Relaxed structures: P4/mmm MnPt(001) on Fmmm Rb2P3(011)

5 cells of MnPt(001) on 1 of Rb2P3(011), with [310] along [01-1]; the film is strained by +0.3% and −2.4% in the plane and +1.2% along its normal. The learned potential PET-MAD placed the film on the substrate, for up to three pairs of terminations. DFT then relaxed up to 6 Å on each side of the interface, with the rest of the substrate held and the rest of the film rigid, and the same atoms of each slab alone.

The interface (40 Mn, 36 P, 40 Pt and 24 Rb atoms), relaxed in r2SCAN+rVV10:
140
Lattice="8.721 0 0 0 8.9601 0 0 0 51.2" pbc="T T F"
Rb 4.989 4.486 6.66
P 2.519 0 7.419
P 3.44 1.822 7.989
P 3.427 7.132 8
Rb 0.039 2.087 8.695
Rb 0.034 6.871 8.69
P 5.375 1.837 8.907
P 5.361 7.108 8.927
P 6.16 8.954 9.721
Rb 3.33 4.479 10.319
Rb 3.031 0.004 10.867
P 0.03 4.483 11.291
P 0.896 2.627 11.979
P 0.906 6.339 11.968
Rb 6.181 2.24 12.538
Rb 6.181 6.72 12.538
P 2.717 2.626 13.128
P 2.717 6.334 13.128
P 3.626 4.48 13.726
Rb 0.669 0 14.288
Rb 0.337 4.48 14.793
P 6.101 0 15.354
P 7.01 1.854 15.952
P 7.01 7.106 15.952
Rb 3.546 2.24 16.542
Rb 3.546 6.72 16.542
P 0.082 1.854 17.132
P 0.082 7.106 17.132
P 0.991 0 17.731
Rb 6.755 4.48 18.292
Rb 6.422 0 18.797
P 3.465 4.48 19.359
P 4.374 2.626 19.957
P 4.374 6.334 19.957
Rb 0.91 2.24 20.547
Rb 0.91 6.72 20.547
P 6.167 2.626 21.137
P 6.167 6.334 21.137
P 7.076 4.48 21.735
Rb 4.119 0 22.297
Rb 3.787 4.48 22.802
P 0.83 0 23.364
P 1.739 1.854 23.962
P 1.739 7.106 23.962
Rb 6.996 2.24 24.552
Rb 6.996 6.72 24.552
P 3.578 1.851 25.095
P 3.56 7.095 25.094
P 4.429 8.947 25.779
Rb 1.472 4.358 26.017
Rb 1.168 0.166 26.837
P 7.054 4.704 27.32
P 7.87 2.765 27.923
P 8.565 6.136 28.008
Rb 4.499 2.77 28.376
Rb 3.285 6.567 28.487
Rb 6.588 8.657 28.567
P 7.703 2.833 30.137
P 8.663 5.84 30.188
P 1.031 8.617 30.181
Mn 6.949 4.79 31.545
Mn 0.018 1.263 31.643
Mn 0.852 3.939 31.558
Mn 1.745 6.721 31.628
Mn 2.687 0.458 31.672
Mn 6.049 2.079 31.684
Mn 3.491 3.111 31.719
Mn 4.367 5.753 31.705
Mn 7.896 7.583 31.667
Mn 5.22 8.396 31.73
Pt 6.993 0.372 33.492
Pt 4.364 1.277 33.503
Pt 1.738 2.189 33.481
Pt 7.853 3.062 33.5
Pt 5.251 3.962 33.477
Pt 2.595 4.874 33.453
Pt 8.719 5.742 33.489
Pt 6.131 6.632 33.459
Pt 3.483 7.543 33.494
Pt 0.886 8.458 33.541
Mn 3.494 3.081 35.344
Mn 0.877 3.964 35.35
Mn 4.367 5.748 35.337
Mn 5.243 8.43 35.345
Mn 2.626 0.389 35.36
Mn 0.006 1.28 35.357
Mn 6.112 2.168 35.354
Mn 6.985 4.852 35.351
Mn 1.744 6.646 35.352
Mn 7.858 7.54 35.35
Pt 6.985 0.378 37.186
Pt 4.369 1.273 37.186
Pt 1.752 2.17 37.186
Pt 7.857 3.066 37.186
Pt 5.241 3.961 37.186
Pt 2.624 4.857 37.186
Pt 0.008 5.754 37.186
Pt 6.113 6.65 37.186
Pt 3.497 7.546 37.186
Pt 0.88 8.442 37.186
Mn 2.624 0.378 39.032
Mn 0.008 1.273 39.032
Mn 6.113 2.17 39.032
Mn 3.497 3.066 39.032
Mn 0.88 3.961 39.032
Mn 6.985 4.857 39.032
Mn 4.369 5.754 39.032
Mn 1.752 6.65 39.032
Mn 7.857 7.546 39.032
Mn 5.241 8.442 39.032
Pt 6.985 0.378 40.877
Pt 4.369 1.273 40.877
Pt 1.752 2.17 40.877
Pt 7.857 3.066 40.877
Pt 5.241 3.961 40.877
Pt 2.624 4.857 40.877
Pt 0.008 5.754 40.877
Pt 6.113 6.65 40.877
Pt 3.497 7.546 40.877
Pt 0.88 8.442 40.877
Mn 2.624 0.378 42.723
Mn 0.008 1.273 42.723
Mn 6.113 2.17 42.723
Mn 3.497 3.066 42.723
Mn 0.88 3.961 42.723
Mn 6.985 4.857 42.723
Mn 4.369 5.754 42.723
Mn 1.752 6.65 42.723
Mn 7.857 7.546 42.723
Mn 5.241 8.442 42.723
Pt 6.985 0.378 44.569
Pt 4.369 1.273 44.569
Pt 1.752 2.17 44.569
Pt 7.857 3.066 44.569
Pt 5.241 3.961 44.569
Pt 2.624 4.857 44.569
Pt 0.008 5.754 44.569
Pt 6.113 6.65 44.569
Pt 3.497 7.546 44.569
Pt 0.88 8.442 44.569

The slab of Fmmm Rb2P3(011) alone (36 P and 24 Rb atoms), relaxed in r2SCAN+rVV10:
60
Lattice="8.721 0 0 0 8.9601 0 0 0 38.4" pbc="T T F"
Rb 4.989 4.486 7.309
P 2.519 0 8.068
P 3.44 1.822 8.639
P 3.427 7.132 8.649
Rb 0.039 2.087 9.344
Rb 0.034 6.871 9.339
P 5.375 1.837 9.556
P 5.361 7.108 9.577
P 6.16 8.954 10.37
Rb 3.33 4.479 10.968
Rb 3.031 0.004 11.516
P 0.03 4.483 11.94
P 0.896 2.627 12.628
P 0.906 6.339 12.617
Rb 6.181 2.24 13.187
Rb 6.181 6.72 13.187
P 2.717 2.626 13.777
P 2.717 6.334 13.777
P 3.626 4.48 14.375
Rb 0.669 0 14.937
Rb 0.337 4.48 15.442
P 6.101 0 16.003
P 7.01 1.854 16.602
P 7.01 7.106 16.602
Rb 3.546 2.24 17.192
Rb 3.546 6.72 17.192
P 0.082 1.854 17.782
P 0.082 7.106 17.782
P 0.991 0 18.38
Rb 6.755 4.48 18.942
Rb 6.422 0 19.446
P 3.465 4.48 20.008
P 4.374 2.626 20.606
P 4.374 6.334 20.606
Rb 0.91 2.24 21.196
Rb 0.91 6.72 21.196
P 6.167 2.626 21.786
P 6.167 6.334 21.786
P 7.076 4.48 22.385
Rb 4.119 0 22.946
Rb 3.787 4.48 23.451
P 0.83 0 24.013
P 1.739 1.854 24.611
P 1.739 7.106 24.611
Rb 6.996 2.24 25.201
Rb 6.996 6.72 25.201
P 3.536 1.857 25.786
P 3.538 7.102 25.783
P 4.455 0 26.38
Rb 1.396 4.48 26.924
Rb 1.112 0.001 27.428
P 6.989 4.481 28.007
P 7.789 2.617 28.806
P 7.786 6.346 28.806
Rb 4.421 2.416 29.054
Rb 4.419 6.547 29.055
P 1.035 2.646 29.697
P 1.033 6.317 29.696
P 1.889 4.482 30.393
Rb 8.213 0.004 31.072

The strained slab of P4/mmm MnPt(001) alone (40 Mn and 40 Pt atoms), relaxed in r2SCAN+rVV10:
80
Lattice="8.721 0 0 0 8.9601 0 0 0 25.92" pbc="T T F"
Mn 2.667 0.362 6.52
Mn 0.051 1.258 6.52
Mn 6.155 2.154 6.52
Mn 3.539 3.05 6.52
Mn 0.923 3.946 6.52
Mn 7.027 4.842 6.52
Mn 4.411 5.738 6.52
Mn 1.795 6.634 6.52
Mn 7.9 7.53 6.52
Mn 5.283 8.426 6.52
Pt 7.027 0.362 8.322
Pt 4.411 1.258 8.322
Pt 1.795 2.154 8.322
Pt 7.9 3.05 8.322
Pt 5.283 3.946 8.322
Pt 2.667 4.842 8.322
Pt 0.051 5.738 8.322
Pt 6.155 6.634 8.322
Pt 3.539 7.53 8.322
Pt 0.923 8.426 8.322
Mn 2.667 0.362 10.198
Mn 0.051 1.258 10.198
Mn 6.155 2.154 10.198
Mn 3.539 3.05 10.198
Mn 0.923 3.946 10.198
Mn 7.027 4.842 10.198
Mn 4.411 5.738 10.198
Mn 1.795 6.634 10.198
Mn 7.9 7.53 10.198
Mn 5.283 8.426 10.198
Pt 7.027 0.362 12.037
Pt 4.411 1.258 12.037
Pt 1.795 2.154 12.037
Pt 7.9 3.05 12.037
Pt 5.283 3.946 12.037
Pt 2.667 4.842 12.037
Pt 0.051 5.738 12.037
Pt 6.155 6.634 12.037
Pt 3.539 7.53 12.037
Pt 0.923 8.426 12.037
Mn 2.667 0.362 13.883
Mn 0.051 1.258 13.883
Mn 6.155 2.154 13.883
Mn 3.539 3.05 13.883
Mn 0.923 3.946 13.883
Mn 7.027 4.842 13.883
Mn 4.411 5.738 13.883
Mn 1.795 6.634 13.883
Mn 7.9 7.53 13.883
Mn 5.283 8.426 13.883
Pt 7.027 0.362 15.729
Pt 4.411 1.258 15.729
Pt 1.795 2.154 15.729
Pt 7.9 3.05 15.729
Pt 5.283 3.946 15.729
Pt 2.667 4.842 15.729
Pt 0.051 5.738 15.729
Pt 6.155 6.634 15.729
Pt 3.539 7.53 15.729
Pt 0.923 8.426 15.729
Mn 2.667 0.362 17.574
Mn 0.051 1.258 17.574
Mn 6.155 2.154 17.574
Mn 3.539 3.05 17.574
Mn 0.923 3.946 17.574
Mn 7.027 4.842 17.574
Mn 4.411 5.738 17.574
Mn 1.795 6.634 17.574
Mn 7.9 7.53 17.574
Mn 5.283 8.426 17.574
Pt 7.027 0.362 19.42
Pt 4.411 1.258 19.42
Pt 1.795 2.154 19.42
Pt 7.9 3.05 19.42
Pt 5.283 3.946 19.42
Pt 2.667 4.842 19.42
Pt 0.051 5.738 19.42
Pt 6.155 6.634 19.42
Pt 3.539 7.53 19.42
Pt 0.923 8.426 19.42

The interface (40 Mn, 36 P, 40 Pt and 24 Rb atoms), relaxed in r2SCAN+rVV10:
140
Lattice="8.721 0 0 0 8.9601 0 0 0 51.2" pbc="T T F"
Rb 4.989 4.486 6.764
P 2.519 0 7.522
P 3.44 1.822 8.093
P 3.427 7.132 8.104
Rb 0.039 2.087 8.798
Rb 0.034 6.871 8.793
P 5.375 1.837 9.01
P 5.361 7.108 9.031
P 6.16 8.954 9.824
Rb 3.33 4.479 10.422
Rb 3.031 0.004 10.971
P 0.03 4.483 11.394
P 0.896 2.627 12.082
P 0.906 6.339 12.071
Rb 6.181 2.24 12.641
Rb 6.181 6.72 12.641
P 2.717 2.626 13.231
P 2.717 6.334 13.231
P 3.626 4.48 13.83
Rb 0.669 0 14.391
Rb 0.337 4.48 14.896
P 6.101 0 15.458
P 7.01 1.854 16.056
P 7.01 7.106 16.056
Rb 3.546 2.24 16.646
Rb 3.546 6.72 16.646
P 0.082 1.854 17.236
P 0.082 7.106 17.236
P 0.991 0 17.834
Rb 6.755 4.48 18.396
Rb 6.422 0 18.901
P 3.465 4.48 19.463
P 4.374 2.626 20.061
P 4.374 6.334 20.061
Rb 0.91 2.24 20.651
Rb 0.91 6.72 20.651
P 6.167 2.626 21.241
P 6.167 6.334 21.241
P 7.076 4.48 21.839
Rb 4.119 0 22.401
Rb 3.787 4.48 22.906
P 0.83 0 23.467
P 1.739 1.854 24.066
P 1.739 7.106 24.066
Rb 6.996 2.24 24.656
Rb 6.996 6.72 24.656
P 3.482 1.855 25.338
P 3.517 7.1 25.298
P 4.512 0.008 25.786
Rb 1.509 4.442 26.435
P 6.947 4.286 27.637
P 7.874 6.309 27.68
Rb 1.792 8.732 27.788
Rb 7.07 0.447 28.538
Rb 4.112 2.784 28.602
Rb 4.827 6.778 28.595
P 0.875 2.706 29.571
P 7.558 3.502 29.613
P 2.018 5.7 29.644
P 8.693 6.431 29.673
Pt 1.71 4.096 31.325
Pt 7.751 5.076 31.32
Pt 0.788 1.415 31.478
Pt 6.849 2.294 31.478
Pt 2.577 6.922 31.519
Pt 8.647 7.847 31.469
Pt 3.434 0.562 31.592
Pt 5.998 8.628 31.605
Pt 4.306 3.253 31.662
Pt 5.154 5.943 31.658
Mn 7.772 0.583 33.339
Mn 5.164 1.456 33.339
Mn 2.523 2.356 33.305
Mn 8.654 3.262 33.269
Mn 6.074 4.149 33.319
Mn 3.376 5.054 33.315
Mn 0.795 5.946 33.27
Mn 6.937 6.847 33.298
Mn 1.662 8.648 33.347
Mn 4.283 7.746 33.354
Pt 3.42 0.58 35.204
Pt 0.802 1.477 35.182
Pt 6.912 2.366 35.185
Pt 4.291 3.265 35.189
Pt 1.669 4.156 35.167
Pt 7.787 5.051 35.165
Pt 5.165 5.945 35.189
Pt 2.538 6.843 35.178
Pt 8.646 7.737 35.187
Pt 6.037 8.632 35.2
Mn 7.78 0.573 37.023
Mn 5.164 1.469 37.023
Mn 2.548 2.365 37.023
Mn 8.652 3.261 37.023
Mn 6.036 4.157 37.023
Mn 3.42 5.053 37.023
Mn 0.804 5.949 37.023
Mn 6.908 6.845 37.023
Mn 4.292 7.741 37.023
Mn 1.676 8.637 37.023
Pt 3.42 0.573 38.869
Pt 0.804 1.469 38.869
Pt 6.908 2.365 38.869
Pt 4.292 3.261 38.869
Pt 1.676 4.157 38.869
Pt 7.78 5.053 38.869
Pt 5.164 5.949 38.869
Pt 2.548 6.845 38.869
Pt 8.652 7.741 38.869
Pt 6.036 8.637 38.869
Mn 7.78 0.573 40.715
Mn 5.164 1.469 40.715
Mn 2.548 2.365 40.715
Mn 8.652 3.261 40.715
Mn 6.036 4.157 40.715
Mn 3.42 5.053 40.715
Mn 0.804 5.949 40.715
Mn 6.908 6.845 40.715
Mn 4.292 7.741 40.715
Mn 1.676 8.637 40.715
Pt 3.42 0.573 42.56
Pt 0.804 1.469 42.56
Pt 6.908 2.365 42.56
Pt 4.292 3.261 42.56
Pt 1.676 4.157 42.56
Pt 7.78 5.053 42.56
Pt 5.164 5.949 42.56
Pt 2.548 6.845 42.56
Pt 8.652 7.741 42.56
Pt 6.036 8.637 42.56
Mn 7.78 0.573 44.406
Mn 5.164 1.469 44.406
Mn 2.548 2.365 44.406
Mn 8.652 3.261 44.406
Mn 6.036 4.157 44.406
Mn 3.42 5.053 44.406
Mn 0.804 5.949 44.406
Mn 6.908 6.845 44.406
Mn 4.292 7.741 44.406
Mn 1.676 8.637 44.406

The strained slab of P4/mmm MnPt(001) alone (40 Mn and 40 Pt atoms), relaxed in r2SCAN+rVV10:
80
Lattice="8.721 0 0 0 8.9601 0 0 0 25.92" pbc="T T F"
Pt 3.444 0.576 6.583
Pt 0.828 1.472 6.583
Pt 6.932 2.368 6.583
Pt 4.316 3.264 6.583
Pt 1.7 4.16 6.583
Pt 7.804 5.056 6.583
Pt 5.188 5.952 6.583
Pt 2.572 6.848 6.583
Pt 8.677 7.744 6.583
Pt 6.06 8.64 6.583
Mn 7.804 0.576 8.293
Mn 5.188 1.472 8.293
Mn 2.572 2.368 8.293
Mn 8.677 3.264 8.293
Mn 6.06 4.16 8.293
Mn 3.444 5.056 8.293
Mn 0.828 5.952 8.293
Mn 6.932 6.848 8.293
Mn 4.316 7.744 8.293
Mn 1.7 8.64 8.293
Pt 3.444 0.576 10.202
Pt 0.828 1.472 10.202
Pt 6.932 2.368 10.202
Pt 4.316 3.264 10.202
Pt 1.7 4.16 10.202
Pt 7.804 5.056 10.202
Pt 5.188 5.952 10.202
Pt 2.572 6.848 10.202
Pt 8.677 7.744 10.202
Pt 6.06 8.64 10.202
Mn 7.804 0.576 12.037
Mn 5.188 1.472 12.037
Mn 2.572 2.368 12.037
Mn 8.677 3.264 12.037
Mn 6.06 4.16 12.037
Mn 3.444 5.056 12.037
Mn 0.828 5.952 12.037
Mn 6.932 6.848 12.037
Mn 4.316 7.744 12.037
Mn 1.7 8.64 12.037
Pt 3.444 0.576 13.883
Pt 0.828 1.472 13.883
Pt 6.932 2.368 13.883
Pt 4.316 3.264 13.883
Pt 1.7 4.16 13.883
Pt 7.804 5.056 13.883
Pt 5.188 5.952 13.883
Pt 2.572 6.848 13.883
Pt 8.677 7.744 13.883
Pt 6.06 8.64 13.883
Mn 7.804 0.576 15.729
Mn 5.188 1.472 15.729
Mn 2.572 2.368 15.729
Mn 8.677 3.264 15.729
Mn 6.06 4.16 15.729
Mn 3.444 5.056 15.729
Mn 0.828 5.952 15.729
Mn 6.932 6.848 15.729
Mn 4.316 7.744 15.729
Mn 1.7 8.64 15.729
Pt 3.444 0.576 17.574
Pt 0.828 1.472 17.574
Pt 6.932 2.368 17.574
Pt 4.316 3.264 17.574
Pt 1.7 4.16 17.574
Pt 7.804 5.056 17.574
Pt 5.188 5.952 17.574
Pt 2.572 6.848 17.574
Pt 8.677 7.744 17.574
Pt 6.06 8.64 17.574
Mn 7.804 0.576 19.42
Mn 5.188 1.472 19.42
Mn 2.572 2.368 19.42
Mn 8.677 3.264 19.42
Mn 6.06 4.16 19.42
Mn 3.444 5.056 19.42
Mn 0.828 5.952 19.42
Mn 6.932 6.848 19.42
Mn 4.316 7.744 19.42
Mn 1.7 8.64 19.42
